Relaxed surfaces of Cr2Mo3O12 (Pbcn)

Miller indices refer to the conventional cell with roughly a = 12.7 Å, b = 9.2 Å, c = 9.2 Å. A slab's termination, or an adsorbate's site, needn't be the most stable one. Unless it was free, the lattice is the bulk crystal's, which may come from another functional.

A (100) slab with F added as an adsorbate (Cr8FMo12O48, net moment 1 μB), relaxed in r2SCAN with the first 34 atoms held:
69
Lattice="9.207 0 0 0 9.2866 0 0 0 27.0682" pbc="T T F"
O 2.978 0.183 6.024
O 6.242 4.841 6.023
O 3.351 2.885 6.875
O 5.841 7.54 6.876
O 5.484 0.9 7.219
Mo 3.699 1.146 7.209
O 3.734 5.529 7.227
Mo 5.515 5.796 7.21
Cr 2.392 4.292 7.693
Cr 6.812 8.938 7.696
O 0.83 3.119 7.807
O 8.358 7.746 7.82
O 8.031 1.106 8.108
O 1.188 5.76 8.106
O 3.042 0.713 8.808
O 6.184 5.373 8.806
Mo 8.99 2.304 8.972
Mo 0.218 6.944 8.976
O 2.909 3.991 9.463
O 6.281 8.652 9.465
O 7.952 3.47 9.785
O 1.245 8.123 9.783
O 0.8 1.522 10.185
O 8.427 6.148 10.198
Cr 2.293 0.294 10.532
Cr 6.917 4.939 10.532
O 5.417 3.721 10.87
O 3.78 8.35 10.883
Mo 3.675 3.496 10.989
Mo 5.527 8.146 10.993
O 3.33 1.794 11.296
O 5.892 6.448 11.296
O 3.032 4.503 12.275
O 6.164 9.159 12.278
O 7.648 4.529 12.295
O 1.584 9.142 12.297
O 7.903 1.832 13.303
O 1.243 6.43 13.283
Mo 8.256 3.539 13.614
Mo 0.926 8.139 13.578
O 8.394 8.386 13.668
O 0.802 3.737 13.782
Cr 6.899 0.309 14.021
Cr 2.317 4.949 14.04
O 3.789 6.248 14.259
O 5.369 1.474 14.379
O 3.445 3.544 14.811
O 5.901 8.094 14.753
O 7.448 4.041 15.098
O 1.669 8.631 15.118
Mo 4.822 6.937 15.508
Mo 4.417 2.31 15.611
O 7.636 0.721 15.764
O 1.682 5.396 15.792
O 5.741 5.646 16.289
O 3.395 1.144 16.454
O 3.807 7.766 16.692
O 5.537 3.012 16.777
Cr 2.241 8.926 16.871
Cr 6.959 4.368 17.023
O 8.307 5.692 17.108
Mo 8.324 1.245 17.31
Mo 0.883 5.818 17.329
O 0.857 0.848 17.355
O 8.147 3.074 17.442
O 1.323 7.524 17.736
O 1.413 4.778 18.544
O 7.518 0.475 18.571
F 6.402 4.699 18.618

A (100) slab with F added as an adsorbate (Cr8FMo12O48, net moment 1 μB), relaxed in r2SCAN with the first 34 atoms held:
69
Lattice="9.207 0 0 0 9.2866 0 0 0 27.0682" pbc="T T F"
O 2.978 0.183 6.024
O 6.242 4.841 6.023
O 3.351 2.885 6.875
O 5.841 7.54 6.876
O 5.484 0.9 7.219
Mo 3.699 1.146 7.209
O 3.734 5.529 7.227
Mo 5.515 5.796 7.21
Cr 2.392 4.292 7.693
Cr 6.812 8.938 7.696
O 0.83 3.119 7.807
O 8.358 7.746 7.82
O 8.031 1.106 8.108
O 1.188 5.76 8.106
O 3.042 0.713 8.808
O 6.184 5.373 8.806
Mo 8.99 2.304 8.972
Mo 0.218 6.944 8.976
O 2.909 3.991 9.463
O 6.281 8.652 9.465
O 7.952 3.47 9.785
O 1.245 8.123 9.783
O 0.8 1.522 10.185
O 8.427 6.148 10.198
Cr 2.293 0.294 10.532
Cr 6.917 4.939 10.532
O 5.417 3.721 10.87
O 3.78 8.35 10.883
Mo 3.675 3.496 10.989
Mo 5.527 8.146 10.993
O 3.33 1.794 11.296
O 5.892 6.448 11.296
O 3.032 4.503 12.275
O 6.164 9.159 12.278
O 7.734 4.324 12.19
O 1.504 9.106 12.245
O 1.22 6.41 13.337
O 7.771 1.892 13.581
O 0.811 3.667 13.615
Mo 0.879 8.133 13.563
Mo 8.271 3.577 13.673
O 8.36 8.416 13.75
Cr 2.283 4.87 14.038
Cr 6.748 0.284 14.139
O 3.761 6.047 14.447
O 5.288 1.449 14.625
O 7.266 4.877 14.647
O 3.336 3.339 14.671
O 5.738 8.028 14.733
O 1.75 8.68 15.014
Mo 4.736 6.905 15.637
Mo 4.324 2.433 15.805
O 1.516 5.25 15.792
O 8.563 3.201 15.921
O 7.41 0.429 15.957
Cr 7.098 4.463 16.34
O 6.103 3.025 16.482
O 3.419 1.116 16.552
O 5.716 5.765 16.565
O 3.673 7.746 16.772
Cr 2.157 8.965 16.799
Mo 8.361 1.61 16.883
O 0.791 0.944 17.111
F 3.827 3.634 17.193
Mo 0.82 5.775 17.337
O 8.215 5.376 17.426
O 1.063 7.549 17.486
O 7.744 1.846 18.431
O 1.592 5.012 18.617

A (100) slab with F added as an adsorbate (Cr8FMo12O48, net moment 1 μB), relaxed in r2SCAN with the first 34 atoms held:
69
Lattice="9.207 0 0 0 9.2866 0 0 0 27.0682" pbc="T T F"
O 2.978 0.183 6.024
O 6.242 4.841 6.023
O 3.351 2.885 6.875
O 5.841 7.54 6.876
O 5.484 0.9 7.219
Mo 3.699 1.146 7.209
O 3.734 5.529 7.227
Mo 5.515 5.796 7.21
Cr 2.392 4.292 7.693
Cr 6.812 8.938 7.696
O 0.83 3.119 7.807
O 8.358 7.746 7.82
O 8.031 1.106 8.108
O 1.188 5.76 8.106
O 3.042 0.713 8.808
O 6.184 5.373 8.806
Mo 8.99 2.304 8.972
Mo 0.218 6.944 8.976
O 2.909 3.991 9.463
O 6.281 8.652 9.465
O 7.952 3.47 9.785
O 1.245 8.123 9.783
O 0.8 1.522 10.185
O 8.427 6.148 10.198
Cr 2.293 0.294 10.532
Cr 6.917 4.939 10.532
O 5.417 3.721 10.87
O 3.78 8.35 10.883
Mo 3.675 3.496 10.989
Mo 5.527 8.146 10.993
O 3.33 1.794 11.296
O 5.892 6.448 11.296
O 3.032 4.503 12.275
O 6.164 9.159 12.278
O 7.643 4.457 12.289
O 1.579 9.113 12.271
O 7.947 1.795 13.425
O 1.461 6.47 13.491
O 8.376 8.23 13.524
Mo 8.269 3.518 13.634
Mo 0.924 8.145 13.576
O 0.801 3.757 13.763
Cr 6.919 0.2 14.038
Cr 2.416 4.817 14.122
O 4.006 5.849 14.522
O 5.473 1.451 14.551
O 5.819 8.023 14.64
O 3.345 3.2 14.748
O 7.479 4.112 15.118
O 1.51 8.891 15.088
Mo 4.835 6.955 15.634
O 7.775 0.27 15.73
Mo 4.439 2.232 15.75
O 1.755 5.242 15.901
O 3.645 7.874 16.525
O 3.244 1.183 16.657
O 5.256 3.504 16.668
O 5.914 6.042 16.718
Cr 1.938 9.198 16.842
Cr 6.956 4.411 16.891
F 5.838 1.07 17.124
O 0.65 0.933 17.3
Mo 7.873 1.048 17.341
O 8.489 5.452 17.383
Mo 1.025 5.841 17.402
O 7.734 2.829 17.628
O 1.293 7.663 17.584
O 7.7 0.047 18.682
O 1.759 5.061 18.7

A (100) slab with F added as an adsorbate (Cr8FMo12O48, net moment 1 μB), relaxed in HSE06+D4 with the first 34 atoms held:
69
Lattice="9.207 0 0 0 9.2866 0 0 0 27.0682" pbc="T T F"
O 2.978 0.183 6.024
O 6.242 4.841 6.023
O 3.351 2.885 6.875
O 5.841 7.54 6.876
O 5.484 0.9 7.219
Mo 3.699 1.146 7.209
O 3.734 5.529 7.227
Mo 5.515 5.796 7.21
Cr 2.392 4.292 7.693
Cr 6.812 8.938 7.696
O 0.83 3.119 7.807
O 8.358 7.746 7.82
O 8.031 1.106 8.108
O 1.188 5.76 8.106
O 3.042 0.713 8.808
O 6.184 5.373 8.806
Mo 8.99 2.304 8.972
Mo 0.218 6.944 8.976
O 2.909 3.991 9.463
O 6.281 8.652 9.465
O 7.952 3.47 9.785
O 1.245 8.123 9.783
O 0.8 1.522 10.185
O 8.427 6.148 10.198
Cr 2.293 0.294 10.532
Cr 6.917 4.939 10.532
O 5.417 3.721 10.87
O 3.78 8.35 10.883
Mo 3.675 3.496 10.989
Mo 5.527 8.146 10.993
O 3.33 1.794 11.296
O 5.892 6.448 11.296
O 3.032 4.503 12.275
O 6.164 9.159 12.278
O 7.653 4.516 12.285
O 1.573 9.132 12.285
O 7.905 1.851 13.315
O 1.251 6.453 13.288
Mo 8.254 3.547 13.599
Mo 0.926 8.147 13.562
O 8.41 8.395 13.661
O 0.78 3.755 13.767
Cr 6.902 0.312 14.014
Cr 2.318 4.95 14.033
O 3.809 6.226 14.261
O 5.367 1.48 14.368
O 5.89 8.09 14.723
O 3.426 3.512 14.779
O 7.44 4.065 15.057
O 1.682 8.65 15.071
Mo 4.832 6.94 15.482
Mo 4.413 2.313 15.576
O 7.629 0.7 15.766
O 1.69 5.382 15.785
O 5.769 5.682 16.258
O 3.414 1.153 16.427
O 3.816 7.767 16.646
O 5.521 3.049 16.709
Cr 2.252 8.935 16.83
Cr 6.969 4.372 16.969
O 8.324 5.677 17.063
O 0.859 0.863 17.294
Mo 8.34 1.25 17.272
Mo 0.884 5.826 17.292
O 8.136 3.068 17.37
O 1.311 7.528 17.661
O 7.563 0.5 18.543
O 1.413 4.817 18.514
F 6.415 4.687 18.555
